Relaxed surfaces of SiCr2Mn2B4 (Immm)

Miller indices refer to the conventional cell with roughly a = 2.9 Å, b = 17.9 Å, c = 2.9 Å. A slab's termination, or an adsorbate's site, needn't be the most stable one. Unless it was free, the lattice is the bulk crystal's, which may come from another functional.

A (010) slab with Si beyond the crystal's formula (B8Cr4Mn4Si3, net moment 9.8 μB), relaxed in r2SCAN:
19
Lattice="2.9247 0 0 0 2.9488 0 0 0 32.2574" pbc="T T F"
Si 0 0 7.038
Cr 1.462 1.474 8.599
B 0 0 9.225
B 1.462 0 10.242
Mn 0 1.474 10.815
Mn 1.462 0 12.45
B 0 1.474 13.036
B 1.462 1.474 14.019
Cr 0 0 14.691
Si 1.462 1.474 16.129
Cr 0 0 17.566
B 1.462 1.474 18.238
B 0 1.474 19.221
Mn 1.462 0 19.808
Mn 0 1.474 21.443
B 1.462 0 22.015
B 0 0 23.032
Cr 1.462 1.474 23.659
Si 0 0 25.219
